Relaxed point defects in Ag2Zn3F8 (C2/m)

Each is one defect in a periodic cell, named by the atoms that it adds and removes. Nearby atoms may have rearranged, and its site needn't be the most stable one. Unless it was free, the lattice is the bulk crystal's, which may come from another functional.

Al in place of one Zn atom (Ag12AlF48Zn17, charge +1), loosely relaxed in r2SCAN:
78
Lattice="0.5069 0 -10.5417 5.4706 9.3666 0.0689 5.4706 -9.3666 0.0689" pbc="T T T"
Zn 5.988 -3.166 -10.465
Ag 2.967 3.092 -10.452
Zn 6.006 3.131 -10.468
Ag 2.921 -3.081 -10.427
Ag 8.368 -0.019 -10.378
F 7.033 -1.779 -9.45
F 1.509 -1.316 -9.505
F 7.041 1.728 -9.456
F 7.041 4.528 -9.452
F 6.98 -4.613 -9.448
F 1.426 1.476 -9.373
F 4.821 -3.174 -8.769
F 4.835 3.116 -8.776
F 4.763 -0.021 -8.594
F 10.356 0.211 -8.585
F 4.759 6.257 -8.591
F 4.842 -6.469 -8.529
Al 5.848 -7.781 -7.837
Zn 5.848 -4.766 -7.839
Zn 5.854 -1.528 -7.836
Zn 5.852 1.495 -7.837
Zn 5.854 4.734 -7.837
Zn 5.85 7.73 -7.837
F 6.863 -6.467 -7.15
F 6.939 -0.015 -7.077
F 1.356 0.226 -7.087
F 6.948 6.264 -7.084
F 6.88 -3.171 -6.906
F 6.868 3.122 -6.897
F 10.287 1.476 -6.292
F 4.72 -4.611 -6.227
F 4.673 -1.774 -6.221
F 10.196 -1.315 -6.169
F 4.657 1.734 -6.221
F 4.668 4.534 -6.221
Ag 3.337 -0.018 -5.295
Zn 5.733 -9.332 -5.195
Zn 5.714 -3.167 -5.209
Ag 8.782 -3.079 -5.248
Ag 2.69 3.138 -5.153
Zn 5.697 3.132 -5.207
Ag 8.74 3.084 -5.226
Ag 2.677 -3.138 -5.123
Ag 8.113 -0.015 -5.044
F 1.297 -1.358 -4.279
F 1.283 1.419 -4.285
F 6.756 -4.553 -4.206
F 6.747 -1.763 -4.205
F 6.747 1.731 -4.214
F 6.744 4.524 -4.203
F 4.568 -3.147 -3.501
F 4.569 3.121 -3.49
F 10.038 0.022 -3.445
F 4.497 -6.257 -3.316
F 4.481 -0.009 -3.264
F 4.504 6.267 -3.308
Zn 5.599 -7.738 -2.563
Zn 5.597 -4.747 -2.566
Zn 5.599 -1.521 -2.566
Zn 5.597 1.512 -2.566
Zn 5.6 4.749 -2.566
Zn 5.595 7.767 -2.566
F 6.714 -0.003 -1.868
F 6.699 -6.25 -1.815
F 6.692 6.274 -1.825
F 1.156 0.029 -1.683
F 6.627 -3.141 -1.63
F 6.628 3.128 -1.643
F 4.436 -4.549 -0.928
F 4.452 -1.759 -0.925
F 9.897 -1.354 -0.852
F 4.444 1.735 -0.921
F 4.458 4.53 -0.926
F 9.916 1.423 -0.841
Ag 3.085 -0.015 -0.087
Ag 8.52 -3.138 -0.008
Ag 8.507 3.138 0.028
Zn 5.461 -9.33 0.066

Al in place of one Zn atom (Ag12AlF48Zn17, charge +1), relaxed in HSE06:
78
Lattice="0.5069 0 -10.5417 5.4706 9.3666 0.0689 5.4706 -9.3666 0.0689" pbc="T T T"
Zn 5.977 -3.151 -10.471
Ag 2.926 -3.109 -10.4
Ag 8.241 -0.004 -10.35
Ag 2.927 3.104 -10.393
F 1.442 -1.267 -9.673
F 1.436 1.263 -9.672
F 7.023 -4.544 -9.476
F 7.026 4.539 -9.477
F 7.01 -1.768 -9.447
F 7.011 1.762 -9.448
F 10.332 -0.006 -8.958
F 4.819 -3.137 -8.772
F 4.821 3.131 -8.774
F 4.778 -6.276 -8.612
F 4.78 6.271 -8.612
F 4.738 -0.002 -8.524
Zn 5.858 -4.742 -7.851
Zn 5.862 4.738 -7.852
Zn 5.846 -7.743 -7.836
Zn 5.846 -1.524 -7.815
Zn 5.848 1.52 -7.816
Zn 5.843 7.741 -7.837
F 6.99 -6.274 -7.172
F 6.988 6.274 -7.174
F 1.348 0 -7.06
F 6.954 -0.002 -7.116
F 6.87 -3.139 -6.9
F 6.872 3.137 -6.901
F 4.702 -4.567 -6.219
F 4.67 -1.766 -6.195
F 10.147 -1.374 -6.155
F 10.149 1.373 -6.154
F 4.671 1.762 -6.196
F 4.705 4.563 -6.221
Zn 0.255 -0.001 -5.273
Ag 3.346 -0.001 -5.333
Zn 5.722 -3.165 -5.2
Ag 2.664 -3.13 -5.177
Ag 8.783 -3.127 -5.233
Ag 2.665 3.126 -5.176
Ag 8.786 3.121 -5.225
Zn 5.725 3.159 -5.202
Ag 8.103 -0.004 -5.07
F 1.302 -1.376 -4.255
F 1.304 1.371 -4.253
F 6.745 -4.566 -4.182
F 6.774 -1.765 -4.207
F 6.777 1.759 -4.208
F 6.747 4.559 -4.182
F 4.576 -3.142 -3.5
F 4.577 3.134 -3.503
F 4.492 -0.002 -3.284
F 10.102 -0.003 -3.349
F 4.462 -6.279 -3.23
F 4.46 6.269 -3.236
Zn 5.61 -7.744 -2.57
Zn 5.589 -4.743 -2.551
Zn 5.599 -1.525 -2.586
Zn 5.602 1.519 -2.588
Zn 5.589 4.736 -2.553
Zn 5.603 7.738 -2.576
F 6.71 -0.003 -1.879
F 6.672 -6.275 -1.791
F 6.669 6.273 -1.798
F 6.628 -3.134 -1.628
F 6.63 3.133 -1.63
F 1.113 0.004 -1.447
F 4.436 -1.766 -0.952
F 4.439 1.764 -0.955
F 4.425 -4.544 -0.925
F 4.427 4.541 -0.925
F 10.015 -1.268 -0.737
F 10.011 1.259 -0.734
Ag 3.208 0.001 -0.052
Ag 8.523 -3.105 -0.008
Ag 8.524 3.1 -0.009
Zn 5.472 3.147 0.069
Al 5.47 9.362 0.07

Al in place of one Zn atom (Ag12AlF48Zn17, atomic moments summing to 0.5 μB), relaxed in HSE06:
78
Lattice="0.5069 0 -10.5417 5.4706 9.3666 0.0689 5.4706 -9.3666 0.0689" pbc="T T T"
Zn 5.978 -3.139 -10.468
Al 5.979 9.361 -10.471
Ag 2.931 -3.098 -10.386
Ag 8.236 -0.004 -10.356
Ag 2.929 3.097 -10.376
F 1.441 -1.268 -9.671
F 1.435 1.263 -9.669
F 7.025 -4.535 -9.482
F 7.03 4.533 -9.486
F 7 -1.754 -9.434
F 7.002 1.752 -9.438
F 10.329 -0.01 -8.962
F 4.822 -3.135 -8.762
F 4.824 3.133 -8.767
F 4.78 -6.275 -8.614
F 4.779 6.271 -8.614
F 4.722 0.002 -8.489
Zn 5.865 -4.743 -7.856
Zn 5.872 4.742 -7.861
Zn 5.855 -7.738 -7.837
Zn 5.845 -1.52 -7.8
Zn 5.849 1.523 -7.801
Zn 5.845 7.741 -7.836
F 7.012 -6.272 -7.192
F 7.01 6.277 -7.2
F 1.355 -0.001 -7.065
F 6.956 0 -7.104
F 6.872 -3.143 -6.902
F 6.879 3.144 -6.905
F 4.712 -4.581 -6.224
F 4.673 -1.774 -6.185
F 10.155 -1.376 -6.156
F 10.163 1.378 -6.159
F 4.676 1.778 -6.187
F 4.722 4.584 -6.226
Zn 0.258 0 -5.271
Ag 3.343 0.003 -5.347
Zn 5.722 -3.18 -5.197
Ag 2.665 -3.129 -5.181
Ag 8.784 -3.126 -5.23
Ag 2.667 3.128 -5.174
Ag 8.793 3.116 -5.221
Zn 5.73 3.18 -5.201
Ag 8.113 -0.006 -5.051
F 1.297 -1.381 -4.251
F 6.732 -4.583 -4.172
F 6.776 -1.777 -4.211
F 1.302 1.375 -4.246
F 6.781 1.772 -4.215
F 6.742 4.577 -4.172
F 4.574 -3.146 -3.491
F 4.579 3.139 -3.497
F 4.499 -0.002 -3.294
F 10.103 -0.002 -3.34
F 4.445 -6.281 -3.201
F 4.444 6.269 -3.212
Zn 5.613 -7.742 -2.566
Zn 5.604 -1.523 -2.596
Zn 5.611 1.519 -2.6
Zn 5.604 7.735 -2.574
Zn 5.582 -4.745 -2.539
Zn 5.585 4.738 -2.542
F 6.735 -0.003 -1.909
F 6.677 -6.273 -1.784
F 6.673 6.272 -1.791
F 6.627 -3.133 -1.632
F 6.633 3.133 -1.634
F 1.121 0.002 -1.442
F 4.452 -1.75 -0.956
F 4.457 1.751 -0.964
F 4.424 -4.536 -0.913
F 4.426 4.533 -0.916
F 10.02 -1.27 -0.737
F 10.017 1.259 -0.734
Ag 8.521 -3.097 -0.018
Ag 3.217 0.007 -0.039
Ag 8.526 3.091 -0.019
Zn 5.474 3.137 0.07

Cr in place of one Ag atom (Ag11CrF48Zn18, charge +1, atomic moments summing to 3.5 μB), loosely relaxed in r2SCAN:
78
Lattice="0.5069 0 -10.5417 5.4706 9.3666 0.0689 5.4706 -9.3666 0.0689" pbc="T T T"
Ag 2.865 3.115 -10.483
Ag 9.028 -3.154 -10.422
Ag 2.902 -3.126 -10.364
Zn 11.398 -0.007 -10.242
F 6.94 -4.484 -9.561
F 7.027 -1.711 -9.583
F 1.587 -1.373 -9.463
F 1.544 1.434 -9.478
F 6.979 1.723 -9.473
F 6.891 4.502 -9.528
F 4.808 -3.025 -8.863
F 4.776 3.09 -8.753
F 4.75 0.019 -8.605
F 4.641 -6.173 -8.516
F 4.775 6.319 -8.488
F 10.456 0.029 -8.432
Zn 5.798 -4.636 -7.915
Zn 5.897 -1.441 -7.936
Zn 5.811 4.725 -7.864
Zn 5.838 -7.604 -7.844
Zn 5.825 1.522 -7.821
Zn 6.002 7.716 -7.705
F 6.958 -6.1 -7.206
F 6.985 0.031 -7.135
F 7.015 6.123 -7.079
F 6.811 -3.013 -6.99
F 6.847 3.104 -6.891
F 1.92 -0.374 -6.695
F 4.625 -4.401 -6.282
F 4.665 -1.49 -6.189
F 4.639 1.637 -6.164
F 4.655 4.516 -6.228
F 5.092 -7.904 -6.044
F 10.319 -1.331 -6.015
Ag 8.802 3.106 -5.385
Zn 5.702 -3.061 -5.288
Cr 3.445 -0.15 -5.347
Ag 8.824 -3.063 -5.246
Ag 8.255 0.09 -5.156
Zn 5.671 3.119 -5.209
Ag 2.654 3.254 -5.233
Ag 2.597 -3.181 -5.052
Zn 0.509 -0.023 -5.147
F 2.116 1.058 -4.531
F 6.707 -4.496 -4.292
F 6.842 -1.727 -4.327
F 6.782 1.744 -4.257
F 6.651 4.517 -4.158
F 1.296 -1.471 -4.034
F 4.579 -0.057 -3.703
F 4.586 -3.09 -3.583
F 4.522 3.081 -3.509
F 4.481 -6.282 -3.388
F 10.156 0.146 -3.419
F 4.425 6.288 -3.212
Zn 5.609 -4.745 -2.657
Zn 5.669 -1.526 -2.69
Zn 5.569 1.51 -2.657
Zn 5.498 4.731 -2.533
Zn 5.549 7.749 -2.427
Zn 5.344 -7.72 -2.343
F 6.671 0.015 -1.986
F 6.645 -6.321 -1.933
F 6.643 -3.136 -1.735
F 6.578 6.203 -1.67
F 1.02 0.093 -1.598
F 6.544 3.119 -1.637
F 4.461 -1.68 -1.093
F 4.451 -4.532 -1.045
F 4.412 1.617 -1.022
F 4.288 4.428 -0.939
F 9.833 -1.333 -0.767
F 9.756 1.433 -0.621
Zn 5.448 -3.082 -0.067
Ag 3.024 -0.069 -0.071
Zn 5.367 3.036 0.044
Ag 7.823 0.049 0.096
Ag 8.401 3.333 0.062

Cr in place of one Ag atom (Ag11CrF48Zn18, charge +2, atomic moments summing to 2.7 μB), loosely relaxed in r2SCAN:
78
Lattice="0.5069 0 -10.5417 5.4706 9.3666 0.0689 5.4706 -9.3666 0.0689" pbc="T T T"
Ag 2.881 -3.228 -10.446
Ag 2.872 3.246 -10.405
Zn 6.013 9.28 -10.373
F 1.564 1.404 -9.564
F 6.941 1.693 -9.571
F 6.951 -4.406 -9.461
F 6.974 -1.643 -9.527
F 1.625 -1.448 -9.462
F 6.881 4.495 -9.46
F 4.779 -3.01 -8.754
F 4.748 3.045 -8.759
F 4.654 -6.164 -8.599
F 4.682 -0.008 -8.493
F 10.488 -0.018 -8.5
F 4.683 6.255 -8.483
Zn 5.841 -7.606 -7.953
Zn 5.751 -4.64 -7.867
Zn 5.846 -1.461 -7.87
Zn 5.831 1.477 -7.915
Zn 5.744 4.676 -7.83
Zn 5.942 7.653 -7.796
F 6.932 -6.124 -7.224
F 6.912 0.019 -7.073
F 6.933 6.108 -7.074
F 6.747 -2.961 -6.854
F 6.716 2.966 -6.876
F 2.053 -0.088 -6.714
F 4.98 -7.88 -6.173
F 4.62 -4.435 -6.22
F 4.613 4.424 -6.193
F 4.437 -1.427 -5.977
F 10.45 -1.335 -6.021
F 4.438 1.368 -6.017
Ag 8.781 -2.978 -5.307
Zn 0.539 0.111 -5.31
Ag 8.752 3.034 -5.284
Ag 2.589 3.481 -5.251
Zn 5.59 -3.031 -5.189
Cr 3.329 -0.015 -5.218
Zn 5.577 2.967 -5.205
Ag 2.588 -3.401 -5.099
Ag 8.232 0.002 -5.114
F 2.085 1.28 -4.545
F 2.003 -1.195 -4.402
F 6.689 1.605 -4.254
F 6.65 -4.416 -4.175
F 6.711 -1.665 -4.249
F 6.715 4.317 -4.217
F 4.399 -0.004 -3.632
F 4.496 -3.101 -3.482
F 10.416 0.048 -3.484
F 4.504 3.104 -3.505
F 4.73 6.38 -3.494
F 4.546 -6.35 -3.338
Zn 5.562 -4.745 -2.555
Zn 5.541 -1.533 -2.606
Zn 5.526 1.544 -2.604
Zn 5.601 4.754 -2.623
Zn 5.763 7.772 -2.532
Zn 5.503 -7.75 -2.341
F 6.84 6.24 -1.972
F 6.524 0.01 -1.901
F 6.673 -6.277 -1.833
F 1.167 0.041 -1.673
F 6.579 3.121 -1.652
F 6.588 -3.096 -1.644
F 4.352 -1.702 -1.007
F 4.33 1.758 -1.018
F 4.442 4.603 -1.006
F 4.428 -4.535 -0.937
F 10.016 -1.45 -0.86
F 9.806 1.29 -0.709
Zn 5.404 -3.051 0.031
Ag 3.066 0.021 -0.001
Zn 5.366 3.125 0.018
Ag 8.406 3.183 0.004
Ag 8.497 -3.097 0.059
Ag 7.875 -0.025 0.074

Cr in place of one Ag atom (Ag11CrF48Zn18, charge +2, atomic moments summing to 2.7 μB), loosely relaxed in HSE06:
78
Lattice="0.5069 0 -10.5417 5.4706 9.3666 0.0689 5.4706 -9.3666 0.0689" pbc="T T T"
Ag 2.86 -3.217 -10.444
Ag 2.851 3.235 -10.394
Zn 6.009 9.279 -10.379
F 1.56 1.395 -9.558
F 6.95 1.7 -9.573
F 6.951 -4.409 -9.459
F 6.975 -1.646 -9.532
F 1.624 -1.435 -9.457
F 6.898 4.487 -9.463
F 4.782 -3.007 -8.755
F 4.762 3.045 -8.763
F 4.633 -6.162 -8.577
F 4.685 0.001 -8.486
F 10.483 -0.017 -8.509
F 4.675 6.253 -8.471
Zn 5.83 -7.604 -7.954
Zn 5.745 -4.639 -7.868
Zn 5.851 -1.459 -7.87
Zn 5.852 1.473 -7.913
Zn 5.747 4.674 -7.838
Zn 5.941 7.649 -7.8
F 6.933 -6.124 -7.24
F 6.925 0.013 -7.072
F 6.938 6.101 -7.091
F 6.739 -2.969 -6.854
F 6.72 2.97 -6.878
F 2.045 -0.074 -6.69
F 4.988 -7.893 -6.167
F 4.612 -4.423 -6.215
F 4.6 4.407 -6.203
F 4.986 8.025 -6.093
F 4.427 -1.427 -5.967
F 4.433 1.373 -6.006
Ag 8.811 -3 -5.334
Zn 0.532 0.097 -5.298
Ag 8.784 3.045 -5.299
Zn 5.6 -3.032 -5.181
Cr 3.342 -0.013 -5.225
Zn 5.59 2.977 -5.203
Ag 2.562 3.437 -5.248
Ag 2.565 -3.371 -5.102
Ag 8.201 -0.001 -5.097
F 2.082 1.258 -4.529
F 2.014 -1.183 -4.39
F 6.668 -4.417 -4.178
F 6.721 -1.67 -4.245
F 6.693 1.619 -4.245
F 6.726 4.328 -4.216
F 4.393 0.003 -3.628
F 4.501 -3.094 -3.485
F 10.416 0.049 -3.473
F 4.505 3.111 -3.51
F 4.723 6.376 -3.487
F 4.559 -6.342 -3.346
Zn 5.561 -4.735 -2.563
Zn 5.549 -1.537 -2.608
Zn 5.524 1.556 -2.599
Zn 5.594 4.752 -2.62
Zn 5.734 7.77 -2.516
Zn 5.517 -7.742 -2.352
F 6.829 6.243 -1.978
F 6.686 -6.268 -1.855
F 6.52 0.013 -1.902
F 1.163 0.032 -1.675
F 6.574 3.124 -1.654
F 6.582 -3.102 -1.645
F 4.348 -1.711 -1.014
F 4.322 1.768 -1.018
F 4.434 4.598 -1.007
F 4.419 -4.533 -0.941
F 9.994 -1.444 -0.85
F 9.816 1.287 -0.726
Zn 5.407 -3.056 0.032
Ag 3.094 0.024 -0.007
Zn 5.372 3.128 0.017
Ag 8.432 3.164 -0.004
Ag 8.511 -3.103 0.056
Ag 7.846 -0.011 0.072

Cr in place of one Ag atom (Ag11CrF48Zn18, charge +1, atomic moments summing to 3.5 μB), relaxed in HSE06:
78
Lattice="0.5069 0 -10.5417 5.4706 9.3666 0.0689 5.4706 -9.3666 0.0689" pbc="T T T"
Ag 2.842 3.112 -10.483
Ag 9.049 -3.149 -10.417
Ag 8.307 0.052 -10.437
Ag 2.883 -3.13 -10.349
Zn 11.405 -0.007 -10.251
F 6.94 -4.486 -9.562
F 7.029 -1.715 -9.574
F 1.588 -1.369 -9.463
F 1.559 1.413 -9.466
F 6.981 1.734 -9.48
F 6.897 4.499 -9.531
F 4.811 -3.022 -8.854
F 4.778 3.092 -8.767
F 4.747 0.018 -8.601
F 4.63 -6.167 -8.507
F 4.775 6.325 -8.47
F 10.452 0.032 -8.448
Zn 5.83 -7.602 -7.855
Zn 5.796 -4.634 -7.913
Zn 5.896 -1.443 -7.927
Zn 5.802 4.717 -7.865
Zn 5.822 1.522 -7.83
Zn 6.01 7.722 -7.701
F 6.96 -6.103 -7.216
F 6.982 0.031 -7.137
F 7.018 6.113 -7.087
F 6.807 -3.019 -6.981
F 6.844 3.1 -6.901
F 1.912 -0.368 -6.675
F 4.614 -4.382 -6.282
F 4.652 -1.493 -6.168
F 4.644 1.645 -6.167
F 4.642 4.497 -6.228
F 5.099 -7.904 -6.052
F 10.319 -1.322 -6.02
Ag 8.831 3.107 -5.405
Zn 5.706 -3.055 -5.278
Ag 8.848 -3.066 -5.26
Cr 3.452 -0.133 -5.334
Ag 8.232 0.068 -5.15
Zn 5.687 3.119 -5.211
Ag 2.624 3.227 -5.228
Ag 2.583 -3.196 -5.058
Zn 0.506 -0.026 -5.147
F 2.099 1.046 -4.503
F 6.707 -4.495 -4.292
F 6.847 -1.729 -4.31
F 6.806 1.754 -4.258
F 6.659 4.518 -4.152
F 1.313 -1.479 -4.04
F 4.576 -0.043 -3.678
F 4.577 -3.075 -3.584
F 4.533 3.084 -3.518
F 4.478 -6.276 -3.381
F 10.168 0.146 -3.419
F 4.419 6.286 -3.209
Zn 5.595 -4.737 -2.656
Zn 5.668 -1.526 -2.682
Zn 5.583 1.518 -2.662
Zn 5.497 4.73 -2.533
Zn 5.358 -7.72 -2.352
Zn 5.548 7.74 -2.43
F 6.651 -6.313 -1.951
F 6.678 0.015 -1.987
F 6.629 -3.138 -1.732
F 6.577 6.198 -1.676
F 1.025 0.082 -1.607
F 6.548 3.118 -1.642
F 4.454 -1.684 -1.09
F 4.432 -4.517 -1.04
F 4.411 1.628 -1.038
F 4.277 4.424 -0.945
F 9.828 -1.324 -0.775
F 9.768 1.429 -0.632
Zn 5.446 -3.08 -0.057
Ag 3.051 -0.055 -0.082
Zn 5.369 3.044 0.033
Ag 8.419 3.309 0.056

Co in place of one Ag atom (Ag11CoF48Zn18, charge +2, atomic moments summing to 4 μB), loosely relaxed in r2SCAN:
78
Lattice="0.5069 0 -10.5417 5.4706 9.3666 0.0689 5.4706 -9.3666 0.0689" pbc="T T T"
Ag 2.887 -3.182 -10.396
Ag 2.856 3.195 -10.409
Zn 5.96 9.28 -10.328
F 6.962 -4.416 -9.475
F 6.972 -1.656 -9.509
F 1.541 1.409 -9.51
F 6.952 1.697 -9.549
F 6.877 4.49 -9.497
F 1.637 -1.418 -9.449
F 4.77 -3.028 -8.777
F 4.753 3.06 -8.764
F 4.675 -6.175 -8.568
F 4.693 0.005 -8.559
F 10.466 -0.014 -8.463
F 4.759 6.314 -8.486
Zn 5.837 -7.63 -7.88
Zn 5.774 -4.645 -7.869
Zn 5.819 -1.459 -7.859
Zn 5.838 1.493 -7.878
Zn 5.763 4.708 -7.852
Zn 6.014 7.709 -7.707
F 6.945 -6.119 -7.158
F 6.907 0.009 -7.069
F 6.971 6.097 -7.045
F 6.76 -2.992 -6.887
F 6.774 3.038 -6.902
F 1.922 -0.299 -6.711
F 4.62 -4.438 -6.219
F 4.608 4.452 -6.211
F 5.043 -7.898 -6.089
F 4.487 -1.49 -6.074
F 4.552 1.498 -6.135
F 10.359 -1.335 -5.995
Co 3.476 0.004 -5.379
Ag 8.797 -3.009 -5.273
Ag 8.784 3.045 -5.292
Zn 5.646 -3.073 -5.198
Zn 0.542 0.034 -5.203
Zn 5.656 3.05 -5.219
Ag 2.63 3.368 -5.231
Ag 2.595 -3.273 -5.081
Ag 8.246 0.02 -5.116
F 2.165 1.22 -4.659
F 6.736 -1.695 -4.27
F 6.728 1.67 -4.259
F 6.676 -4.476 -4.179
F 6.709 4.423 -4.19
F 1.609 -1.308 -4.134
F 4.453 -0.011 -3.659
F 4.489 3.119 -3.556
F 4.506 -3.101 -3.515
F 10.287 0.133 -3.434
F 4.638 6.351 -3.392
F 4.473 -6.29 -3.296
Zn 5.547 -1.509 -2.638
Zn 5.511 1.529 -2.648
Zn 5.554 4.757 -2.576
Zn 5.563 -4.735 -2.547
Zn 5.766 7.781 -2.531
Zn 5.365 -7.73 -2.288
F 6.56 0.021 -1.927
F 6.612 -6.297 -1.811
F 6.746 6.204 -1.808
F 6.582 -3.093 -1.66
F 6.54 3.117 -1.66
F 1.109 0.113 -1.599
F 4.374 -1.676 -1.014
F 4.331 1.705 -1.037
F 4.349 4.532 -0.979
F 4.408 -4.517 -0.931
F 9.99 -1.421 -0.864
F 9.712 1.319 -0.619
Zn 5.414 -3.047 0.02
Ag 3.027 0.026 -0.014
Zn 5.349 3.081 0.015
Ag 8.532 -3.075 0.092
Ag 7.834 -0.059 0.077
Ag 8.377 3.245 0.06

Co in place of one Ag atom (Ag11CoF48Zn18, charge +4), loosely relaxed in r2SCAN:
78
Lattice="0.5069 0 -10.5417 5.4706 9.3666 0.0689 5.4706 -9.3666 0.0689" pbc="T T T"
Ag 2.834 -3.106 -10.442
Ag 2.874 3.176 -10.347
Zn 11.403 -0.031 -10.154
F 7.197 1.844 -9.734
F 6.977 -1.678 -9.583
F 6.883 4.575 -9.496
F 6.907 -4.452 -9.435
F 1.558 -1.422 -9.371
F 1.519 1.451 -9.436
F 4.81 3.023 -8.908
F 4.729 -2.981 -8.79
F 4.825 0.087 -8.747
F 4.67 -6.152 -8.546
F 4.62 6.211 -8.542
F 10.426 0.02 -8.377
Zn 6.046 1.508 -8.13
Zn 5.799 -1.43 -7.922
Zn 5.715 4.658 -7.863
Zn 5.829 -7.583 -7.791
Zn 5.723 -4.603 -7.815
Zn 5.795 7.634 -7.773
F 6.933 0.029 -7.181
F 6.869 -6.058 -7.021
F 6.719 2.971 -6.974
F 6.813 6.111 -7.008
F 6.689 -2.915 -6.876
F 2.103 0.004 -6.627
F 4.556 4.36 -6.253
F 4.553 -4.387 -6.193
F 4.983 -7.915 -6.028
F 4.398 -1.348 -5.981
F 10.398 -1.347 -5.955
F 4.338 1.373 -5.951
Ag 8.762 -3.053 -5.28
Zn 5.588 2.91 -5.304
Ag 2.59 -3.335 -5.196
Zn 5.577 -2.988 -5.193
Ag 8.174 -0.077 -5.193
Zn 0.585 0.035 -5.235
Co 3.33 0.001 -5.192
Ag 8.767 2.978 -5.163
Ag 2.605 3.346 -5.184
F 2.156 -1.232 -4.458
F 2.154 1.218 -4.446
F 6.715 1.611 -4.29
F 6.749 4.326 -4.348
F 6.705 -4.411 -4.226
F 6.684 -1.668 -4.21
F 4.394 -0.004 -3.661
F 4.492 3.145 -3.597
F 4.462 -3.16 -3.505
F 4.711 6.387 -3.495
F 10.511 0.004 -3.375
F 4.653 -6.375 -3.331
Zn 5.496 1.551 -2.672
Zn 5.637 4.757 -2.735
Zn 5.617 -4.754 -2.586
Zn 5.43 -1.539 -2.617
Zn 5.529 -7.767 -2.263
Zn 5.571 7.747 -2.344
F 6.409 -0.003 -1.882
F 6.764 6.268 -1.892
F 6.594 3.165 -1.759
F 6.686 -6.279 -1.714
F 6.549 -3.126 -1.634
F 1.136 0.013 -1.472
F 4.44 4.666 -1.107
F 4.412 -4.618 -0.951
F 4.26 -1.767 -0.99
F 4.353 1.803 -1.034
F 9.875 -1.43 -0.684
F 9.74 1.28 -0.673
Ag 3.043 0.082 -0.057
Zn 5.414 3.235 -0.107
Zn 5.368 -3.11 0.025
Ag 7.823 -0.128 -0.032
Ag 8.429 -3.251 0.068
Ag 8.46 3.265 0.062

Co in place of one Ag atom (Ag11CoF48Zn18, atomic moments summing to 2.3 μB), loosely relaxed in r2SCAN:
78
Lattice="0.5069 0 -10.5417 5.4706 9.3666 0.0689 5.4706 -9.3666 0.0689" pbc="T T T"
Ag 2.874 -3.317 -10.471
Zn 5.912 -3.097 -10.422
Zn 5.927 3.131 -10.414
Ag 2.894 3.316 -10.415
Ag 8.385 0.004 -10.272
F 1.599 1.402 -9.655
F 1.588 -1.436 -9.637
F 6.99 -4.411 -9.378
F 6.854 -1.627 -9.436
F 6.861 1.646 -9.444
F 6.993 4.436 -9.349
F 10.377 -0.002 -8.793
F 4.739 -3.106 -8.694
F 4.739 3.102 -8.689
F 4.757 -6.249 -8.637
F 4.744 6.25 -8.588
F 4.571 0 -8.427
Zn 5.939 -7.732 -7.95
Zn 5.941 7.736 -7.919
Zn 5.77 -4.72 -7.806
Zn 5.712 -1.48 -7.77
Zn 5.716 1.479 -7.787
Zn 5.769 4.719 -7.784
F 6.967 -6.193 -7.175
F 1.549 0.011 -7.079
F 6.935 6.199 -7.102
F 6.813 0.007 -6.993
F 6.729 -2.996 -6.823
F 6.706 2.99 -6.814
F 4.656 -4.49 -6.153
F 10.284 -1.38 -6.191
F 10.311 1.444 -6.193
F 4.627 4.469 -6.15
F 4.455 -1.507 -6.008
F 4.43 1.482 -5.995
Zn 0.41 0.025 -5.411
Ag 8.751 -2.975 -5.304
Ag 8.738 2.975 -5.254
Ag 2.586 3.385 -5.185
Ag 2.612 -3.41 -5.138
Zn 5.595 -3.019 -5.142
Co 3.319 -0.021 -5.093
Ag 8.197 0.003 -5.058
Zn 5.56 2.995 -5.138
F 1.743 -1.274 -4.474
F 1.692 1.303 -4.399
F 6.631 -1.599 -4.169
F 6.621 1.594 -4.16
F 6.745 4.311 -4.168
F 6.762 -4.33 -4.147
F 10.316 -0.018 -3.562
F 4.728 -6.301 -3.454
F 4.721 6.3 -3.496
F 4.515 -3.135 -3.425
F 4.344 0.014 -3.354
F 4.499 3.133 -3.413
Zn 5.859 -7.757 -2.671
Zn 5.824 7.757 -2.692
Zn 5.617 4.744 -2.563
Zn 5.629 -4.736 -2.534
Zn 5.517 -1.508 -2.516
Zn 5.507 1.525 -2.498
F 6.882 6.226 -2.015
F 6.867 -6.207 -1.936
F 1.317 -0.021 -1.833
F 6.517 0.009 -1.708
F 6.595 -3.074 -1.571
F 6.601 3.1 -1.572
F 10.056 -1.429 -1.024
F 10.068 1.395 -1.029
F 4.49 -4.599 -0.898
F 4.309 -1.79 -0.944
F 4.313 1.818 -0.92
F 4.525 4.636 -0.897
Zn 0.066 -0.02 -0.125
Ag 8.54 2.939 -0.053
Ag 8.53 -2.955 -0.009
Ag 3.079 0.002 -0.001
